Relaxed structures: P21/m TaSe3(001) on I4/mcm TiSb2(112)

3 cells of TaSe3(001) on 2 of TiSb2(112), with [100] along [1-10]; the film is strained by +5.0% and −4.4% in the plane and +0.4% along its normal. The learned potential PET-MAD placed the film on the substrate, for up to three pairs of terminations. DFT then relaxed up to 6 Å on each side of the interface, with the rest of the substrate held and the rest of the film rigid, and the same atoms of each slab alone.

The interface (40 Sb, 72 Se, 24 Ta and 20 Ti atoms), relaxed in r2SCAN+rVV10:
156
Lattice="0 9.4434 0 -11.0742 0 0 0 0 44.8" pbc="T T F"
Sb -7.784 2.363 6.569
Sb -2.247 2.363 6.569
Sb -9.619 5.618 7.209
Sb -4.082 5.618 7.209
Sb -9.628 8.542 7.206
Sb -4.091 8.542 7.206
Ti -6.78 4.76 7.483
Ti -1.243 4.76 7.483
Ti -6.784 9.406 7.484
Ti -1.247 9.406 7.484
Sb -10.684 2.358 7.932
Sb -5.147 2.358 7.932
Sb -6.781 7.084 9.053
Sb -1.244 7.084 9.053
Ti -10.818 0.022 9.822
Ti -5.281 0.022 9.822
Sb -8.066 0.921 9.822
Sb -2.529 0.921 9.822
Sb -8.071 3.798 9.814
Sb -2.534 3.798 9.814
Ti -10.823 4.703 9.824
Ti -5.286 4.703 9.824
Sb -9.279 7.083 10.527
Sb -3.742 7.083 10.527
Sb -10.846 2.362 11.527
Sb -5.309 2.362 11.527
Ti -9.314 0 12.28
Ti -3.777 0 12.28
Ti -9.314 4.722 12.28
Ti -3.777 4.722 12.28
Sb -6.545 5.648 12.28
Sb -1.008 5.648 12.28
Sb -6.545 8.517 12.28
Sb -1.008 8.517 12.28
Sb -7.777 2.365 13.016
Sb -2.246 2.366 12.96
Sb -3.836 7.079 14.034
Sb -9.344 7.081 14.101
Sb -10.581 0.925 14.716
Sb -5.07 0.923 14.69
Sb -10.572 3.825 14.745
Ti -2.253 4.707 14.707
Ti -2.265 9.439 14.672
Ti -7.836 0.043 14.756
Sb -5.024 3.817 14.766
Ti -7.803 4.668 14.772
Sb -0.781 7.048 15.565
Sb -6.343 7.055 15.603
Sb -2.268 2.347 16.316
Sb -7.879 2.344 16.642
Sb -3.652 8.466 16.956
Ti -6.279 9.441 17.148
Ti -0.864 9.4 17.137
Sb -9.182 8.485 17.177
Ti -6.305 4.661 17.256
Ti -0.873 4.745 17.254
Sb -9.078 5.544 17.305
Sb -3.562 5.563 17.26
Sb -10.641 2.34 17.763
Sb -4.647 2.275 17.771
Se -2.002 0.278 19.433
Se -5.848 0.192 19.664
Se -9.223 0.111 19.863
Se -1.921 3.665 19.935
Se -5.798 3.719 20.066
Se -9.274 3.617 20.157
Se -7.504 6.409 20.324
Se -3.826 6.43 20.338
Se -0.132 6.358 20.255
Ta -3.894 1.874 20.621
Ta -0.073 1.819 20.693
Ta -7.516 1.809 20.861
Ta -1.958 5.565 22.01
Ta -9.349 5.564 22.053
Ta -5.691 5.599 22.081
Se -1.987 0.957 22.282
Se -5.612 0.94 22.429
Se -9.388 0.879 22.455
Se -0.131 3.741 22.719
Se -3.817 3.763 22.677
Se -7.517 7.396 22.748
Se -3.806 7.376 22.724
Se -0.135 7.377 22.726
Se -7.51 3.76 22.789
Se -9.358 5.397 24.81
Se -5.667 5.397 24.81
Se -1.976 5.397 24.81
Se -9.358 1.766 24.854
Se -5.667 1.766 24.854
Se -1.975 1.766 24.854
Se -7.512 8.184 25.231
Se -3.82 8.184 25.231
Se -0.129 8.184 25.231
Ta -7.512 3.575 25.49
Ta -3.82 3.575 25.49
Ta -0.129 3.575 25.49
Ta -9.357 7.246 26.906
Ta -5.666 7.246 26.906
Ta -1.974 7.246 26.906
Se -9.357 2.784 27.203
Se -5.666 2.784 27.203
Se -1.974 2.784 27.203
Se -7.512 5.399 27.479
Se -3.821 5.399 27.479
Se -0.129 5.399 27.479
Se -7.512 8.83 28.017
Se -3.821 8.83 28.017
Se -0.129 8.83 28.017
Se -9.359 6.864 29.686
Se -5.667 6.864 29.686
Se -1.976 6.864 29.686
Se -9.359 0.854 30.225
Se -5.667 0.854 30.225
Se -1.976 0.854 30.225
Se -7.512 3.474 30.497
Se -3.821 3.474 30.497
Se -0.129 3.474 30.497
Ta -7.513 8.45 30.798
Ta -3.821 8.45 30.798
Ta -0.13 8.45 30.798
Ta -9.357 2.682 32.21
Ta -5.666 2.682 32.21
Ta -1.975 2.682 32.21
Se -9.358 7.508 32.471
Se -5.667 7.508 32.471
Se -1.975 7.508 32.471
Se -7.512 4.492 32.841
Se -3.821 4.492 32.841
Se -0.129 4.492 32.841
Se -7.513 0.859 32.89
Se -3.821 0.859 32.89
Se -0.13 0.859 32.89
Se -9.36 2.53 34.95
Se -5.668 2.53 34.95
Se -1.977 2.53 34.95
Se -9.356 8.341 35.037
Se -5.664 8.341 35.037
Se -1.973 8.341 35.037
Se -7.512 5.35 35.294
Se -3.821 5.35 35.294
Se -0.13 5.35 35.294
Ta -7.512 0.716 35.639
Ta -3.82 0.716 35.639
Ta -0.129 0.716 35.639
Ta -9.361 4.401 36.944
Ta -5.67 4.401 36.944
Ta -1.978 4.401 36.944
Se -9.36 9.302 37.339
Se -5.669 9.302 37.339
Se -1.977 9.302 37.339
Se -7.516 2.568 37.625
Se -3.824 2.568 37.625
Se -0.133 2.568 37.625
Se -7.516 5.629 38.304
Se -3.825 5.629 38.304
Se -0.133 5.629 38.304

The strained slab of P21/m TaSe3(001) alone (72 Se and 24 Ta atoms), relaxed in r2SCAN+rVV10:
96
Lattice="0 9.4434 0 -11.0742 0 0 0 0 32" pbc="T T F"
Se -9.352 0.704 6.474
Se -5.661 0.704 6.474
Se -1.97 0.704 6.474
Se -9.344 3.741 7.221
Se -5.653 3.741 7.222
Se -1.961 3.741 7.222
Se -7.498 6.391 7.493
Se -3.807 6.391 7.493
Se -0.116 6.391 7.493
Ta -7.498 1.901 7.871
Ta -3.807 1.901 7.871
Ta -0.115 1.9 7.871
Ta -9.344 5.606 9.209
Ta -5.653 5.606 9.209
Ta -1.961 5.606 9.209
Se -9.344 0.964 9.525
Se -5.652 0.964 9.525
Se -1.961 0.964 9.525
Se -7.498 3.774 9.904
Se -3.807 3.774 9.904
Se -0.116 3.774 9.904
Se -7.498 7.415 9.858
Se -3.807 7.414 9.858
Se -0.115 7.414 9.858
Se -9.343 1.772 12.011
Se -5.652 1.772 12.011
Se -1.96 1.772 12.011
Se -9.344 5.404 11.967
Se -5.652 5.404 11.967
Se -1.961 5.404 11.967
Se -7.497 8.191 12.388
Se -3.805 8.191 12.388
Se -0.114 8.191 12.388
Ta -7.497 3.581 12.647
Ta -3.805 3.581 12.647
Ta -0.114 3.581 12.647
Ta -9.342 7.252 14.062
Ta -5.651 7.252 14.062
Ta -1.96 7.252 14.062
Se -9.342 2.791 14.36
Se -5.651 2.791 14.36
Se -1.959 2.791 14.36
Se -7.497 5.405 14.636
Se -3.806 5.405 14.636
Se -0.114 5.405 14.636
Se -7.497 8.837 15.174
Se -3.806 8.837 15.174
Se -0.115 8.837 15.174
Se -9.344 6.871 16.843
Se -5.652 6.871 16.843
Se -1.961 6.871 16.843
Se -9.344 0.86 17.381
Se -5.653 0.86 17.381
Se -1.961 0.86 17.381
Se -7.497 3.48 17.654
Se -3.806 3.48 17.654
Se -0.114 3.48 17.654
Ta -7.498 8.457 17.955
Ta -3.806 8.457 17.955
Ta -0.115 8.457 17.955
Ta -9.343 2.689 19.367
Ta -5.651 2.689 19.367
Ta -1.96 2.689 19.367
Se -9.343 7.514 19.628
Se -5.652 7.514 19.628
Se -1.96 7.514 19.628
Se -7.498 0.866 20.047
Se -3.806 0.866 20.047
Se -0.115 0.866 20.047
Se -7.497 4.499 19.997
Se -3.806 4.499 19.997
Se -0.114 4.499 19.997
Se -9.345 2.536 22.106
Se -5.653 2.536 22.106
Se -1.962 2.536 22.106
Se -9.341 8.348 22.194
Se -5.649 8.348 22.194
Se -1.958 8.348 22.194
Se -7.497 5.356 22.451
Se -3.806 5.356 22.451
Se -0.115 5.356 22.451
Ta -7.497 0.722 22.796
Ta -3.805 0.722 22.796
Ta -0.114 0.722 22.796
Ta -9.346 4.407 24.1
Ta -5.655 4.407 24.1
Ta -1.964 4.407 24.1
Se -9.345 9.309 24.495
Se -5.654 9.309 24.495
Se -1.962 9.309 24.495
Se -7.501 2.574 24.781
Se -3.809 2.574 24.781
Se -0.118 2.574 24.781
Se -7.501 5.636 25.461
Se -3.81 5.636 25.461
Se -0.118 5.636 25.461

The interface (40 Sb, 72 Se, 24 Ta and 20 Ti atoms), relaxed in r2SCAN+rVV10:
156
Lattice="0 9.4434 0 -11.0742 0 0 0 0 46.08" pbc="T T F"
Sb -9.39 4.616 6.545
Sb -3.853 4.616 6.545
Ti -6.579 4.641 6.914
Ti -1.042 4.641 6.914
Sb -11.03 2.223 7.282
Sb -5.493 2.223 7.282
Sb -6.565 7.08 8.222
Sb -1.028 7.08 8.222
Ti -10.814 0.048 9.102
Ti -5.277 0.048 9.102
Sb -8.078 0.853 9.057
Sb -2.541 0.853 9.057
Sb -8.023 3.728 9.182
Sb -2.485 3.728 9.182
Ti -10.805 4.645 9.198
Ti -5.268 4.645 9.198
Sb -9.233 7.092 9.649
Sb -3.696 7.092 9.649
Sb -10.822 2.337 10.868
Sb -5.285 2.337 10.868
Sb -6.572 8.521 11.537
Sb -1.035 8.521 11.537
Ti -9.304 4.754 11.572
Ti -3.767 4.754 11.572
Sb -6.538 5.654 11.594
Sb -1.001 5.654 11.594
Ti -9.332 9.414 11.573
Ti -3.794 9.414 11.573
Sb -7.769 2.361 12.323
Sb -2.231 2.361 12.323
Sb -9.354 7.102 13.273
Sb -3.807 7.082 13.279
Ti -7.818 0.034 14.024
Ti -2.284 0.05 14.027
Sb -10.585 3.799 14.037
Sb -5.079 3.8 14.026
Ti -7.835 4.708 14.047
Ti -2.273 4.713 13.972
Sb -10.576 0.914 14.099
Sb -5.049 0.921 14.101
Sb -6.365 7.128 14.727
Sb -0.781 7.135 14.744
Sb -7.896 2.39 15.946
Sb -2.385 2.385 15.968
Sb -3.622 5.745 16.216
Ti -0.833 4.823 16.399
Ti -6.336 4.824 16.5
Sb -9.178 5.794 16.454
Ti -0.821 9.382 16.54
Sb -9.052 8.647 16.635
Sb -3.535 8.611 16.609
Ti -6.343 9.402 16.556
Sb -10.601 2.424 17.247
Sb -5.037 2.417 17.337
Sb -6.042 7.179 18.208
Sb -0.72 7.23 18.366
Sb -7.981 4.289 18.68
Sb -2.37 4.808 18.753
Ti -10.665 4.758 19.015
Ti -5.221 4.59 19.468
Se -10.761 2.632 20.602
Se -6.867 2.557 20.641
Se -3.492 2.642 20.627
Se -6.947 5.742 21.369
Se -10.688 5.782 21.377
Se -3.446 5.812 21.409
Se -8.84 8.518 21.604
Se -1.488 8.529 21.604
Se -5.181 8.561 21.622
Ta -1.509 4.006 21.949
Ta -8.889 3.961 21.962
Ta -5.172 3.917 22.17
Ta -10.706 7.708 23.32
Ta -6.982 7.695 23.339
Ta -3.365 7.704 23.357
Se -10.727 3.024 23.575
Se -7.118 2.978 23.647
Se -3.23 2.984 23.646
Se -8.857 0.041 24.013
Se -1.482 0.04 24.012
Se -5.176 0.082 24.034
Se -8.857 5.865 23.99
Se -1.484 5.874 23.991
Se -5.176 5.856 24.078
Se -10.709 3.854 26.138
Se -7.018 3.854 26.138
Se -3.326 3.854 26.138
Se -10.71 7.486 26.093
Se -7.018 7.486 26.093
Se -3.327 7.486 26.093
Se -8.863 0.829 26.514
Se -5.171 0.829 26.514
Se -1.48 0.829 26.514
Ta -8.863 5.663 26.773
Ta -5.172 5.663 26.773
Ta -1.48 5.663 26.773
Ta -10.708 9.334 28.189
Ta -7.017 9.334 28.189
Ta -3.325 9.334 28.189
Se -10.708 4.873 28.486
Se -7.017 4.873 28.486
Se -3.325 4.873 28.486
Se -8.863 7.487 28.763
Se -5.172 7.487 28.763
Se -1.48 7.487 28.763
Se -8.863 1.475 29.3
Se -5.172 1.475 29.3
Se -1.481 1.475 29.3
Se -10.71 8.952 30.969
Se -7.018 8.952 30.969
Se -3.327 8.952 30.969
Se -10.71 2.942 31.508
Se -7.019 2.942 31.508
Se -3.327 2.942 31.508
Se -8.863 5.562 31.78
Se -5.172 5.562 31.78
Se -1.48 5.562 31.78
Ta -8.864 1.095 32.081
Ta -5.172 1.095 32.081
Ta -1.481 1.095 32.081
Ta -10.709 4.771 33.493
Ta -7.017 4.771 33.493
Ta -3.326 4.771 33.493
Se -10.709 0.153 33.754
Se -7.018 0.153 33.754
Se -3.326 0.153 33.754
Se -8.863 6.581 34.124
Se -5.172 6.581 34.124
Se -1.48 6.581 34.124
Se -8.864 2.947 34.173
Se -5.172 2.947 34.173
Se -1.481 2.947 34.173
Se -10.711 4.618 36.233
Se -7.019 4.618 36.233
Se -3.328 4.618 36.233
Se -10.707 0.986 36.32
Se -7.015 0.986 36.32
Se -3.324 0.986 36.32
Se -8.864 7.438 36.577
Se -5.172 7.438 36.577
Se -1.481 7.438 36.577
Ta -8.863 2.804 36.922
Ta -5.171 2.804 36.922
Ta -1.48 2.804 36.922
Ta -10.712 6.489 38.227
Ta -7.021 6.489 38.227
Ta -3.329 6.489 38.227
Se -10.711 1.947 38.622
Se -7.02 1.947 38.622
Se -3.328 1.947 38.622
Se -8.867 4.656 38.908
Se -5.175 4.656 38.908
Se -1.484 4.656 38.908
Se -8.867 7.718 39.587
Se -5.176 7.718 39.587
Se -1.484 7.718 39.587

The interface (40 Sb, 72 Se, 24 Ta and 20 Ti atoms), relaxed in r2SCAN+rVV10:
156
Lattice="0 9.4434 0 -11.0742 0 0 0 0 44.8" pbc="T T F"
Sb -9.542 5.572 6.539
Sb -4.005 5.572 6.539
Sb -9.551 8.592 6.535
Sb -4.014 8.592 6.535
Ti -6.703 4.785 6.863
Ti -1.166 4.785 6.863
Ti -6.705 9.379 6.86
Ti -1.168 9.379 6.86
Sb -5.565 2.358 7.295
Sb -0.028 2.358 7.295
Sb -6.746 7.084 8.428
Sb -1.208 7.084 8.428
Sb -8.085 0.929 9.119
Sb -2.548 0.929 9.119
Sb -8.089 3.789 9.111
Sb -2.552 3.789 9.111
Ti -10.828 0.027 9.153
Ti -5.291 0.027 9.153
Ti -10.831 4.698 9.156
Ti -5.294 4.698 9.156
Sb -9.262 7.083 9.877
Sb -3.725 7.083 9.877
Sb -10.843 2.362 10.871
Sb -5.306 2.362 10.871
Ti -9.314 0 11.615
Ti -3.777 0 11.615
Ti -9.314 4.722 11.615
Ti -3.777 4.722 11.615
Sb -6.545 5.648 11.615
Sb -1.008 5.648 11.615
Sb -6.545 8.517 11.615
Sb -1.008 8.517 11.615
Sb -7.769 2.361 12.364
Sb -2.231 2.361 12.364
Sb -9.322 7.079 13.337
Sb -3.805 7.087 13.348
Ti -2.293 0.027 14.042
Ti -2.268 4.706 14.027
Ti -7.801 0.021 14.07
Sb -10.578 0.886 14.078
Sb -5.04 0.915 14.124
Sb -10.567 3.795 14.107
Sb -5.029 3.801 14.106
Ti -7.799 4.689 14.069
Sb -0.803 7.083 14.71
Sb -6.345 7.078 14.778
Sb -2.329 2.389 15.777
Sb -7.859 2.354 15.954
Ti -0.899 0.051 16.526
Ti -0.844 4.672 16.486
Sb -3.523 5.577 16.536
Sb -3.559 8.6 16.528
Ti -6.303 4.62 16.587
Sb -8.999 5.556 16.596
Sb -8.99 8.546 16.578
Ti -6.274 0.105 16.689
Sb -10.473 2.303 17.185
Sb -4.593 2.418 17.489
Sb -0.784 7.07 17.655
Sb -6.344 7.052 17.758
Se -1.885 0.865 19.213
Se -6.054 0.742 19.379
Se -9.468 0.952 19.439
Se -5.906 4.107 19.944
Se -2.111 4.116 19.928
Se -9.5 4.121 20.084
Se -3.978 6.843 20.309
Se -7.675 6.897 20.354
Se -0.272 6.881 20.424
Ta -3.989 2.265 20.461
Ta -7.684 2.299 20.733
Ta -0.301 2.302 20.672
Ta -5.838 5.974 22.023
Ta -2.15 5.952 22.032
Ta -9.504 5.95 22.088
Se -2.182 1.315 22.196
Se -9.538 1.316 22.336
Se -5.77 1.334 22.257
Se -3.989 4.127 22.634
Se -7.655 4.143 22.74
Se -0.313 4.142 22.724
Se -3.984 7.772 22.713
Se -7.668 7.797 22.784
Se -0.299 7.777 22.799
Se -9.523 2.119 24.836
Se -5.832 2.119 24.836
Se -2.141 2.119 24.836
Se -9.524 5.751 24.792
Se -5.833 5.751 24.792
Se -2.141 5.751 24.792
Se -7.677 8.537 25.213
Se -3.986 8.537 25.213
Se -0.294 8.537 25.213
Ta -7.677 3.928 25.472
Ta -3.986 3.928 25.472
Ta -0.295 3.928 25.472
Ta -9.523 7.599 26.888
Ta -5.831 7.599 26.888
Ta -2.14 7.599 26.888
Se -9.523 3.138 27.185
Se -5.831 3.138 27.185
Se -2.14 3.138 27.185
Se -7.677 5.752 27.461
Se -3.986 5.752 27.461
Se -0.295 5.752 27.461
Se -7.678 9.184 27.999
Se -3.986 9.184 27.999
Se -0.295 9.184 27.999
Se -9.524 7.217 29.668
Se -5.833 7.217 29.668
Se -2.141 7.217 29.668
Se -9.524 1.207 30.207
Se -5.833 1.207 30.207
Se -2.142 1.207 30.207
Se -7.678 3.827 30.479
Se -3.986 3.827 30.479
Se -0.295 3.827 30.479
Ta -7.678 8.803 30.78
Ta -3.987 8.803 30.78
Ta -0.295 8.803 30.78
Ta -9.523 3.035 32.192
Ta -5.832 3.035 32.192
Ta -2.14 3.035 32.192
Se -9.524 7.861 32.453
Se -5.832 7.861 32.453
Se -2.141 7.861 32.453
Se -7.677 4.846 32.823
Se -3.986 4.846 32.823
Se -0.295 4.846 32.823
Se -7.678 1.212 32.872
Se -3.987 1.212 32.872
Se -0.295 1.212 32.872
Se -9.525 2.883 34.931
Se -5.834 2.883 34.931
Se -2.142 2.883 34.931
Se -9.521 8.694 35.019
Se -5.83 8.694 35.019
Se -2.138 8.694 35.019
Se -7.678 5.703 35.276
Se -3.986 5.703 35.276
Se -0.295 5.703 35.276
Ta -7.677 1.069 35.621
Ta -3.986 1.069 35.621
Ta -0.294 1.069 35.621
Ta -9.527 4.754 36.926
Ta -5.835 4.754 36.926
Ta -2.144 4.754 36.926
Se -9.526 0.212 37.32
Se -5.834 0.212 37.32
Se -2.143 0.212 37.32
Se -7.681 2.921 37.607
Se -3.99 2.921 37.607
Se -0.298 2.921 37.607
Se -7.682 5.982 38.286
Se -3.99 5.982 38.286
Se -0.299 5.982 38.286
